Relaxed point defects in MgZrO3 (R3c)

Each is one defect in a periodic cell, named by the atoms that it adds and removes. Nearby atoms may have rearranged, and its site needn't be the most stable one. Unless it was free, the lattice is the bulk crystal's, which may come from another functional.

Li in place of one Mg atom (LiMg15O48Zr16, charge +3), loosely relaxed in r2SCAN:
80
Lattice="-5.288 -9.1591 0 -10.576 0 0 -5.288 -3.053 -9.491" pbc="T T T"
Mg -13.163 -7.663 -9.46
Mg -10.578 -3.039 -9.444
Li -10.744 -11.993 -9.25
Zr -13.202 -10.68 -8.827
Zr -15.749 -6.115 -8.77
Zr -10.534 -6.104 -8.795
Zr -18.437 -10.536 -8.702
O -15.081 -10.822 -7.988
O -9.712 -10.8 -7.971
O -9.463 -7.641 -7.984
O -12.379 -6.259 -7.963
O -7.079 -6.19 -8.025
O -15.009 -4.424 -7.989
O -12.193 -3.036 -8.022
O -12.42 -9.011 -7.939
O -17.616 -8.934 -7.944
O -14.78 -7.621 -7.94
O -9.77 -4.418 -7.949
O -6.9 -3.013 -7.916
Mg -15.788 -9.157 -7.095
Mg -10.56 -9.155 -7.106
Mg -13.177 -4.566 -7.116
Mg -7.905 -4.55 -7.129
Zr -7.933 -7.575 -6.47
Zr -5.242 -3.057 -6.517
Zr -10.567 -3.035 -6.466
Zr -13.189 -7.603 -6.447
O -16.64 -10.495 -5.602
O -11.295 -10.522 -5.598
O -14.271 -9.135 -5.555
O -8.956 -9.093 -5.575
O -11.367 -7.772 -5.551
O -16.644 -7.697 -5.588
O -13.995 -5.94 -5.604
O -8.731 -5.922 -5.612
O -11.608 -4.549 -5.608
O -6.34 -4.532 -5.596
O -13.994 -3.172 -5.604
O -8.776 -3.132 -5.492
Mg -13.128 -10.638 -4.893
Mg -18.494 -10.663 -4.778
Mg -10.581 -6.074 -4.709
Mg -5.248 -6.013 -4.727
Zr -15.968 -8.993 -4.165
Zr -10.578 -9.133 -4.098
Zr -7.925 -4.636 -4.124
Zr -13.208 -4.535 -4.13
O -7.178 -9.274 -3.252
O -12.511 -9.347 -3.174
O -15.022 -7.502 -3.189
O -9.806 -7.507 -3.175
O -6.85 -6.106 -3.233
O -12.118 -6.024 -3.23
O -9.729 -4.796 -3.199
O -4.447 -4.762 -3.22
O -12.423 -2.881 -3.211
O -7.114 -2.914 -3.206
O -4.252 -1.532 -3.213
O -9.733 -1.547 -3.018
Mg -13.153 -7.509 -2.487
Mg -10.649 -3.282 -2.374
Mg -5.197 -3.144 -2.351
Mg -7.934 -7.592 -2.331
Zr -7.734 -1.725 -1.773
Zr -2.759 -1.47 -1.81
O -10.122 -0.761 -1.772
Zr -10.573 -6.164 -1.671
Zr -5.287 -6.136 -1.685
O -11.134 -1.5 -1.06
O -8.738 -9.009 -0.851
O -11.747 -7.712 -0.884
O -6.037 -4.415 -0.856
O -3.651 -3.025 -0.858
O -6.384 -7.584 -0.847
O -13.999 -6.374 -0.832
O -8.752 -6.238 -0.83
O -11.336 -4.405 -0.846
O -8.94 -3.053 -0.846
O -6.032 -1.675 -0.834
Mg -13.177 -4.526 -0.013

Li in place of one Mg atom (LiMg15O48Zr16, charge +2, atomic moments summing to 0.9 μB), loosely relaxed in r2SCAN:
80
Lattice="-5.288 -9.1591 0 -10.576 0 0 -5.288 -3.053 -9.491" pbc="T T T"
Mg -15.894 -12.206 -9.475
Mg -13.172 -7.655 -9.46
Mg -7.899 -7.563 -9.486
Li -10.731 -11.973 -9.267
Zr -13.218 -10.677 -8.82
Zr -15.759 -6.105 -8.781
Zr -10.556 -6.105 -8.807
Zr -18.436 -10.529 -8.699
O -15.091 -10.808 -7.98
O -9.707 -10.792 -7.952
O -9.469 -7.624 -7.978
O -12.395 -6.258 -7.964
O -7.079 -6.197 -8.011
O -15.015 -4.429 -7.973
O -9.783 -4.418 -7.982
O -12.197 -3.031 -8.017
O -12.422 -9.007 -7.941
O -17.618 -8.929 -7.942
O -14.793 -7.613 -7.939
O -6.897 -3.016 -7.93
Mg -10.555 -9.141 -7.099
Mg -13.185 -4.566 -7.114
Mg -7.921 -4.554 -7.133
Mg -15.803 -9.139 -7.029
Zr -5.261 -3.058 -6.507
Zr -10.565 -3.033 -6.477
Zr -13.194 -7.608 -6.443
Zr -7.896 -7.59 -6.433
O -16.641 -10.518 -5.599
O -11.335 -10.531 -5.583
O -14.263 -9.123 -5.57
O -8.965 -9.099 -5.578
O -11.364 -7.768 -5.557
O -13.99 -5.944 -5.589
O -8.726 -5.942 -5.606
O -6.314 -4.574 -5.599
O -11.61 -4.548 -5.613
O -14.002 -3.164 -5.597
O -8.728 -3.2 -5.598
O -16.648 -7.777 -5.538
Mg -13.205 -10.673 -4.858
Mg -18.488 -10.645 -4.772
Mg -15.822 -6.098 -4.712
Mg -10.578 -6.074 -4.713
Zr -10.596 -9.138 -4.092
Zr -7.907 -4.63 -4.136
Zr -13.216 -4.521 -4.124
Zr -15.87 -9.15 -4.034
O -9.49 -1.704 -3.38
O -12.486 -9.293 -3.16
O -7.158 -9.282 -3.234
O -15.023 -7.514 -3.181
O -9.815 -7.505 -3.173
O -6.856 -6.104 -3.226
O -12.123 -6.012 -3.235
O -9.721 -4.791 -3.213
O -4.444 -4.758 -3.205
O -12.409 -2.864 -3.217
O -7.071 -2.937 -3.219
O -4.245 -1.521 -3.206
Mg -13.148 -7.489 -2.47
Mg -10.574 -3.18 -2.435
Mg -7.941 -7.596 -2.338
Mg -5.219 -3.121 -2.34
Zr -7.827 -1.719 -1.851
Zr -2.742 -1.471 -1.802
Zr -10.575 -6.112 -1.683
Zr -5.295 -6.134 -1.688
O -10.153 -0.623 -1.559
O -11.137 -1.506 -1.031
O -8.744 -9.01 -0.85
O -11.739 -7.668 -0.874
O -11.353 -4.359 -0.874
O -8.955 -3.068 -0.864
O -3.667 -3.015 -0.859
O -6.107 -1.68 -0.85
O -6.406 -7.556 -0.835
O -14.006 -6.364 -0.823
O -8.765 -6.231 -0.825
O -6.04 -4.427 -0.846

Li in place of one Mg atom (LiMg37O114Zr38, charge -1), loosely relaxed in r2SCAN:
190
Lattice="7.932 10.6856 4.7455 13.22 -1.5265 -4.7455 -5.288 12.2121 -4.7455" pbc="T T T"
O 8.762 9.267 -7.915
O 6.287 10.677 -7.912
O 8.746 12.113 -7.917
Mg 5.279 9.146 -7.088
Mg 10.592 9.159 -7.088
Mg 7.926 13.753 -7.089
Zr 10.565 6.108 -6.479
Zr 2.651 10.695 -6.479
Zr 7.932 10.685 -6.541
Zr 10.58 15.256 -6.478
O 12.426 3.199 -5.61
O 9.526 4.581 -5.612
O 7.135 5.965 -5.609
O 12.418 5.957 -5.612
O 4.495 7.77 -5.602
O 9.797 7.767 -5.585
O 1.594 9.166 -5.612
O 6.878 9.172 -5.592
O 12.176 9.168 -5.602
O -0.799 10.539 -5.61
O 4.471 10.531 -5.584
O 9.77 10.53 -5.592
O 1.849 12.358 -5.612
O 7.149 12.356 -5.592
O 12.419 12.356 -5.609
O 4.243 13.737 -5.609
O 9.529 13.76 -5.586
O 7.126 15.121 -5.602
O 12.422 15.119 -5.612
O 9.785 16.936 -5.612
O 12.17 18.321 -5.611
Mg 10.573 3.041 -4.739
Mg 2.645 7.637 -4.739
Mg 7.933 7.644 -4.741
Mg 13.216 7.632 -4.739
Mg -0.009 12.221 -4.739
Mg 5.298 12.206 -4.741
Mg 10.566 12.208 -4.741
Mg 7.935 16.789 -4.739
Mg 13.233 16.796 -4.739
Zr 10.634 -0.034 -4.103
Zr 7.934 4.584 -4.103
Zr 13.218 4.578 -4.102
Zr 0 9.162 -4.102
Zr 5.301 9.163 -4.096
Zr 10.567 9.169 -4.096
Zr -2.7 13.707 -4.103
Zr 2.647 13.736 -4.103
Zr 7.929 13.726 -4.096
Zr 13.216 13.738 -4.103
Zr 10.579 18.318 -4.102
Zr 15.865 18.385 -4.103
O 8.75 -0.157 -3.24
O 6.091 1.675 -3.241
O 11.368 1.671 -3.233
O 3.698 3.059 -3.238
O 8.98 3.063 -3.236
O 14.265 3.066 -3.229
O 6.091 4.436 -3.242
O 11.376 4.433 -3.236
O 3.438 6.25 -3.235
O 8.726 6.252 -3.233
O 14.014 6.252 -3.238
O 1.052 7.637 -3.238
O 6.341 7.633 -3.228
O 11.629 7.641 -3.231
O -1.833 9.013 -3.229
O 3.447 9.007 -3.231
O 8.732 9.01 -3.222
O 14.021 9.012 -3.235
O 0.796 10.831 -3.236
O 6.082 10.831 -3.222
O 11.372 10.834 -3.228
O 16.655 10.832 -3.239
O -1.592 12.218 -3.232
O 3.696 12.216 -3.233
O 8.984 12.216 -3.222
O 14.266 12.216 -3.242
O 0.806 13.591 -3.236
O 6.084 13.591 -3.228
O 11.375 13.59 -3.233
O 16.657 13.597 -3.241
O -1.866 15.4 -3.24
O 3.441 15.406 -3.242
O 8.721 15.41 -3.232
O 14.011 15.405 -3.236
O 1.05 16.787 -3.241
O 6.338 16.796 -3.235
O 11.626 16.795 -3.236
O 16.914 16.816 -3.24
O 3.444 18.167 -3.238
O 8.732 18.17 -3.238
O 14.021 18.169 -3.232
O 11.366 19.98 -3.229
Mg 7.945 1.518 -2.378
Mg -0.002 6.103 -2.366
Mg 5.289 6.104 -2.365
Mg 10.577 6.108 -2.367
Mg 15.869 6.107 -2.366
Mg 2.646 10.685 -2.367
Mg 7.932 10.686 -2.357
Mg 13.223 10.688 -2.365
Mg -0.013 15.259 -2.377
Mg 5.286 15.267 -2.365
Mg 10.575 15.265 -2.367
Mg 15.866 15.281 -2.378
Mg 7.93 19.849 -2.366
Zr -0.007 3.036 -1.712
Zr 5.293 3.049 -1.72
Zr 10.573 3.047 -1.73
Zr 2.644 7.632 -1.724
Zr 7.932 7.632 -1.718
Zr 13.222 7.633 -1.724
Zr 18.527 7.635 -1.712
Zr -0.004 12.219 -1.729
Zr 5.287 12.213 -1.719
Zr 10.577 12.213 -1.719
Zr 15.866 12.218 -1.719
Zr 2.639 16.79 -1.719
Zr 7.931 16.793 -1.724
Zr 13.227 16.792 -1.729
Zr 5.277 21.386 -1.712
O 1.905 0.162 -0.882
O 4.256 1.547 -0.86
O 1.842 2.908 -0.862
O 7.142 2.906 -0.868
O 4.495 4.726 -0.867
O 9.786 4.725 -0.865
O 1.597 6.107 -0.864
O 6.884 6.105 -0.863
O 12.171 6.109 -0.863
O 4.49 7.483 -0.865
O 9.779 7.485 -0.862
O 15.066 7.489 -0.864
O 1.849 9.304 -0.863
O 7.141 9.304 -0.855
O 12.427 9.306 -0.865
O 17.714 9.3 -0.862
O 4.237 10.686 -0.862
O 9.525 10.691 -0.855
O 14.813 10.689 -0.867
O 20.061 10.728 -0.881
O 1.843 12.061 -0.865
O 7.131 12.063 -0.855
O 12.424 12.068 -0.863
O 17.685 12.072 -0.86
O 4.49 13.885 -0.863
O 9.781 13.886 -0.862
O 15.066 13.892 -0.868
O 1.589 15.261 -0.868
O 6.88 15.269 -0.866
O 12.168 15.271 -0.865
O 4.49 16.643 -0.867
O 9.777 16.646 -0.863
O 1.856 18.439 -0.86
O 7.135 18.463 -0.864
O 4.242 19.85 -0.862
O 1.832 21.166 -0.883
Mg 2.646 4.568 0.01
Mg 7.937 4.577 0.008
Mg 5.288 9.157 0.014
Mg 10.579 9.16 0.014
Mg 15.875 9.168 0.011
Mg 2.64 13.736 0.008
Mg 7.93 13.741 0.014
Mg 13.22 13.744 0.008
Mg 5.277 18.324 0.011
Zr 5.29 6.102 0.649
Zr 13.224 10.689 0.649
Zr 5.284 15.266 0.649
Zr 10.577 6.109 0.653
Zr 2.647 10.684 0.653
Zr 7.932 10.686 0.665
Zr 10.573 15.265 0.653
O 3.446 5.958 1.507
O 6.08 7.773 1.499
O 11.372 7.778 1.506
O 3.695 9.161 1.506
O 8.983 9.159 1.511
O 14.27 9.165 1.507
O 6.084 10.54 1.511
O 11.381 10.538 1.5
O 8.73 12.36 1.511
O 6.336 13.747 1.5
O 8.73 15.119 1.506
O 6.081 16.935 1.506
Mg 7.926 7.623 2.388
Mg 5.283 12.223 2.387
Mg 10.588 12.212 2.387
Li 7.941 10.694 4.605

Li in place of one Mg atom (LiMg37O114Zr38, charge +1), relaxed in r2SCAN:
190
Lattice="7.932 10.6856 4.7455 13.22 -1.5265 -4.7455 -5.288 12.2121 -4.7455" pbc="T T T"
O 8.434 12.295 -8.405
O 8.723 9.339 -7.98
O 6.226 10.659 -7.872
Mg 5.218 9.113 -7.092
Mg 10.559 9.181 -7.122
Mg 7.856 13.843 -7.105
Zr 10.551 6.118 -6.477
Zr 7.826 10.606 -6.505
Zr 2.619 10.677 -6.461
Zr 10.567 15.265 -6.491
O 9.726 10.575 -5.674
O 7.136 12.356 -5.665
O 9.487 13.715 -5.691
O 12.43 3.206 -5.611
O 9.523 4.577 -5.612
O 7.129 5.956 -5.612
O 12.404 5.971 -5.618
O 4.485 7.768 -5.604
O 9.762 7.79 -5.615
O 6.868 9.139 -5.588
O 1.584 9.151 -5.616
O 12.143 9.18 -5.63
O -0.789 10.533 -5.62
O 4.456 10.52 -5.587
O 1.848 12.36 -5.613
O 12.417 12.363 -5.616
O 4.223 13.745 -5.607
O 7.103 15.131 -5.615
O 12.405 15.117 -5.619
O 9.778 16.936 -5.621
O 12.171 18.328 -5.612
O 12.813 0.13 -4.86
Mg 13.189 7.65 -4.753
Mg 5.278 12.208 -4.755
Mg 10.551 12.215 -4.775
Mg 10.579 3.042 -4.736
Mg 2.627 7.627 -4.744
Mg 7.925 7.622 -4.721
Mg 0.017 12.198 -4.746
Mg 7.923 16.793 -4.747
Mg 13.219 16.788 -4.743
Zr -2.583 13.733 -4.235
Zr 7.937 4.589 -4.104
Zr 13.203 4.613 -4.098
Zr -0.019 9.158 -4.104
Zr 5.259 9.155 -4.075
Zr 10.557 9.177 -4.122
Zr 2.639 13.744 -4.093
Zr 7.918 13.728 -4.121
Zr 13.209 13.736 -4.104
Zr 10.566 18.313 -4.112
Zr 15.857 18.35 -4.105
Zr 10.568 -0.022 -4.008
O 3.707 3.055 -3.264
O 14.256 3.09 -3.251
O 13.998 9.02 -3.252
O 11.361 10.842 -3.262
O 16.595 10.831 -3.262
O -1.623 12.248 -3.25
O 8.972 12.221 -3.251
O 11.354 13.6 -3.259
O -1.88 15.397 -3.261
O 8.714 15.395 -3.254
O 11.347 19.996 -3.253
O 8.733 -0.14 -3.223
O 6.082 1.675 -3.244
O 11.306 1.706 -3.212
O 8.961 3.055 -3.245
O 6.084 4.444 -3.245
O 11.363 4.444 -3.238
O 3.435 6.254 -3.24
O 8.718 6.26 -3.239
O 14.016 6.274 -3.247
O 1.046 7.642 -3.245
O 6.331 7.642 -3.229
O 11.61 7.662 -3.248
O -1.856 9.019 -3.239
O 3.422 9.016 -3.233
O 8.724 9.02 -3.239
O 0.774 10.836 -3.248
O 6.079 10.829 -3.25
O 3.686 12.219 -3.237
O 14.277 12.239 -3.215
O 0.786 13.593 -3.247
O 6.084 13.584 -3.249
O 16.685 13.58 -3.224
O 3.436 15.406 -3.233
O 14.004 15.404 -3.238
O 1.046 16.799 -3.236
O 6.329 16.792 -3.236
O 11.621 16.802 -3.24
O 16.907 16.805 -3.24
O 3.447 18.166 -3.229
O 8.727 18.161 -3.244
O 14.016 18.167 -3.23
Mg 7.919 1.53 -2.357
Mg -0.011 6.147 -2.366
Mg 5.286 6.121 -2.364
Mg 10.57 6.127 -2.373
Mg 15.871 6.119 -2.374
Mg 2.625 10.696 -2.377
Mg 7.927 10.693 -2.374
Mg 13.22 10.696 -2.381
Mg -0.016 15.27 -2.376
Mg 5.284 15.258 -2.362
Mg 10.563 15.268 -2.383
Mg 15.862 15.268 -2.38
Mg 7.934 19.839 -2.377
Zr 0.093 3.144 -1.751
Zr 5.305 3.088 -1.751
Zr 10.534 3.077 -1.717
Zr 2.637 7.637 -1.728
Zr 7.932 7.641 -1.72
Zr 13.22 7.638 -1.733
Zr 18.545 7.619 -1.716
Zr -0.011 12.225 -1.735
Zr 5.283 12.205 -1.737
Zr 10.581 12.216 -1.748
Zr 15.882 12.223 -1.716
Zr 2.642 16.787 -1.715
Zr 7.921 16.787 -1.733
Zr 13.222 16.787 -1.733
Zr 5.298 21.356 -1.743
O 4.264 1.541 -0.864
O 7.129 2.915 -0.867
O 1.934 2.966 -0.948
O 4.505 4.74 -0.871
O 9.758 4.751 -0.867
O 1.58 6.123 -0.871
O 6.88 6.121 -0.86
O 12.165 6.115 -0.875
O 4.476 7.494 -0.862
O 9.775 7.496 -0.868
O 15.074 7.499 -0.88
O 1.827 9.31 -0.875
O 7.129 9.311 -0.859
O 12.44 9.315 -0.882
O 17.852 9.363 -0.858
O 4.231 10.691 -0.865
O 9.525 10.703 -0.868
O 14.85 10.69 -0.865
O 17.809 12.003 -0.898
O 1.828 12.068 -0.878
O 7.123 12.059 -0.863
O 12.427 12.062 -0.886
O 9.781 13.875 -0.855
O 15.079 13.88 -0.865
O 1.587 15.264 -0.862
O 12.165 15.263 -0.873
O 9.767 16.633 -0.87
O 1.853 18.444 -0.852
O 7.13 18.454 -0.868
O 4.245 19.849 -0.861
O 1.849 21.157 -0.891
O 4.508 13.867 -0.843
O 6.888 15.254 -0.844
O 4.486 16.619 -0.846
Li 2.805 22.671 -0.112
Mg 2.654 4.613 0.004
Mg 7.923 4.589 0.018
Mg 5.278 9.166 0.009
Mg 10.59 9.166 -0.011
Mg 15.892 9.157 -0.002
Mg 2.636 13.737 0.005
Mg 7.936 13.715 -0.006
Mg 13.225 13.73 -0.011
Mg 5.273 18.312 0.006
Zr 5.294 6.114 0.647
Zr 10.572 6.11 0.644
Zr 2.609 10.665 0.624
Zr 7.941 10.67 0.641
Zr 13.235 10.683 0.632
Zr 10.604 15.271 0.625
Zr 5.305 15.256 0.66
O 3.443 5.961 1.501
O 6.084 7.794 1.497
O 11.383 7.777 1.491
O 3.703 9.194 1.518
O 8.99 9.155 1.498
O 14.276 9.165 1.503
O 11.392 10.532 1.475
O 6.111 10.574 1.543
O 8.698 12.354 1.541
O 8.739 15.132 1.525
O 6.077 16.933 1.511
O 6.351 13.704 1.588
Mg 5.16 12.198 2.257
Mg 10.593 12.197 2.308
Mg 7.938 7.623 2.381
O 9.882 10.848 3.821

Lu in place of one Zr atom (LuMg16O48Zr15, charge +3), loosely relaxed in r2SCAN:
80
Lattice="-5.288 -9.1591 0 -10.576 0 0 -5.288 -3.053 -9.491" pbc="T T T"
Zr -13.243 -10.655 -8.859
Zr -18.462 -10.627 -8.892
Zr -15.846 -6.094 -8.851
Zr -10.579 -6.032 -8.873
O -9.762 -10.653 -8.087
O -14.959 -4.417 -8.084
O -15.077 -10.815 -7.99
O -17.688 -8.963 -7.988
O -12.408 -9.029 -7.96
O -14.796 -7.619 -7.999
O -9.443 -7.505 -8.018
O -12.379 -6.286 -7.973
O -9.795 -4.376 -8.016
O -12.176 -3.03 -8.034
O -6.888 -2.981 -7.973
O -7.039 -6.154 -7.84
Mg -10.524 -8.957 -7.287
Mg -7.987 -4.474 -7.181
Mg -15.84 -9.153 -7.122
Mg -13.144 -4.61 -7.118
Lu -5.036 -2.994 -6.717
Zr -7.887 -7.661 -6.5
Zr -13.264 -7.634 -6.487
Zr -10.63 -3.029 -6.493
O -9.1 -9.212 -5.654
O -11.591 -4.615 -5.66
O -16.662 -10.497 -5.617
O -14.297 -9.162 -5.62
O -11.401 -7.955 -5.605
O -16.661 -7.724 -5.583
O -14.017 -5.957 -5.622
O -8.771 -5.994 -5.62
O -8.777 -3.252 -5.568
O -13.842 -3.212 -5.617
O -6.342 -4.376 -5.403
Mg -10.72 -6.17 -4.821
O -6.193 -3.052 -4.687
Mg -13.22 -1.53 -4.747
Mg -8.183 -1.543 -4.698
Mg -15.791 -6.115 -4.644
Zr -15.921 -9.128 -4.097
Zr -8.203 -4.833 -4.098
Zr -13.188 -4.527 -4.117
Zr -10.456 -9.017 -3.986
O -6.986 -3.082 -3.446
O -12.371 -9.459 -3.35
O -7.184 -9.264 -3.27
O -9.694 -7.365 -3.264
O -12.143 -6.142 -3.299
O -4.261 -1.515 -3.284
O -15.074 -7.493 -3.232
O -6.884 -6.08 -3.244
O -9.91 -4.67 -3.197
O -4.443 -4.74 -3.229
O -12.417 -2.866 -3.222
O -9.51 -1.499 -3.212
Mg -13.218 -7.602 -2.446
Mg -7.894 -7.594 -2.315
Mg -5.166 -3.067 -2.326
Mg -10.594 -2.986 -2.34
Zr -10.618 -6.055 -1.691
Zr -5.254 -6.083 -1.708
Zr -2.627 -1.483 -1.738
Zr -7.964 -1.4 -1.657
O -8.738 -8.974 -0.902
O -14.043 -8.944 -0.897
O -11.631 -7.661 -0.946
O -6.357 -7.59 -0.891
O -13.968 -6.206 -0.9
O -8.755 -6.205 -0.881
O -6.052 -4.405 -0.881
O -8.921 -3.029 -0.936
O -3.674 -2.992 -0.871
O -6.091 -1.661 -0.927
O -11.369 -1.644 -0.867
O -11.38 -4.386 -0.827
Mg -5.329 -9.105 -0.085
Mg -10.561 -9.136 -0.014
Mg -7.904 -4.556 -0.019
Mg -2.661 -4.521 -0.027

Lu in place of one Zr atom (LuMg16O48Zr15, charge +2, atomic moments summing to 0.9 μB), loosely relaxed in r2SCAN:
80
Lattice="-5.288 -9.1591 0 -10.576 0 0 -5.288 -3.053 -9.491" pbc="T T T"
Mg -13.203 -7.625 -9.476
Mg -7.946 -7.646 -9.476
Zr -18.306 -10.676 -8.908
Zr -15.885 -6.154 -8.867
Zr -10.565 -6.14 -8.853
Zr -13.218 -10.666 -8.824
O -12.088 -3.106 -8.052
O -15.051 -10.837 -7.968
O -17.671 -9.009 -7.971
O -9.523 -7.661 -7.976
O -14.802 -7.643 -7.98
O -12.422 -6.269 -7.993
O -7.161 -6.259 -8.015
O -15.106 -4.459 -8.047
O -9.799 -4.46 -7.986
O -6.898 -3.068 -8.031
O -12.385 -9.021 -7.917
O -9.379 -10.908 -7.47
Mg -13.23 -4.571 -7.24
Mg -15.839 -9.16 -7.078
Mg -8 -4.624 -7.137
Mg -10.565 -9.074 -6.964
Zr -13.259 -7.58 -6.465
Zr -7.897 -7.601 -6.465
Zr -10.564 -3.046 -6.463
Lu -5.511 -3.19 -6.44
O -14.011 -2.491 -6.338
O -16.622 -10.531 -5.605
O -11.426 -10.458 -5.562
O -14.26 -9.114 -5.588
O -16.65 -7.792 -5.59
O -11.432 -7.752 -5.559
O -8.8 -5.961 -5.627
O -14.054 -5.804 -5.645
O -6.484 -4.8 -5.578
O -11.747 -4.507 -5.604
O -8.715 -3.204 -5.619
O -9.008 -9.01 -5.522
Mg -7.901 -10.525 -4.75
Mg -13.258 -10.67 -4.712
Mg -10.582 -6.108 -4.739
Mg -5.299 -6.133 -4.703
Zr -15.847 -9.15 -4.086
Zr -7.957 -4.616 -4.076
Zr -10.6 -9.126 -4.022
Zr -13.16 -4.701 -4.005
O -9.845 -4.739 -3.261
O -4.493 -4.697 -3.294
O -12.489 -2.909 -3.34
O -7.135 -2.923 -3.266
O -4.246 -1.544 -3.296
O -12.444 -9.316 -3.182
O -7.116 -9.31 -3.226
O -15.054 -7.462 -3.235
O -9.779 -7.462 -3.201
O -12.188 -6.175 -3.191
O -6.895 -6.12 -3.174
O -9.526 -1.523 -3.224
Mg -7.925 -7.663 -2.358
Mg -5.296 -3.065 -2.378
Mg -10.608 -3.048 -2.406
Mg -13.249 -7.678 -2.343
Zr -2.669 -1.554 -1.751
Zr -10.514 -6.094 -1.711
Zr -5.299 -6.116 -1.711
Zr -7.937 -1.551 -1.706
O -8.69 -9.022 -0.878
O -11.558 -7.659 -0.864
O -11.405 -4.463 -0.893
O -6.081 -4.446 -0.867
O -8.996 -3.089 -0.883
O -3.703 -3.079 -0.885
O -11.401 -1.743 -0.925
O -6.075 -1.701 -0.885
O -14.012 -9.027 -0.8
O -6.259 -7.635 -0.776
O -14.023 -6.306 -0.808
O -8.688 -6.255 -0.842
Mg -10.61 -0.132 -0.066
Mg -5.218 -0.064 -0.004
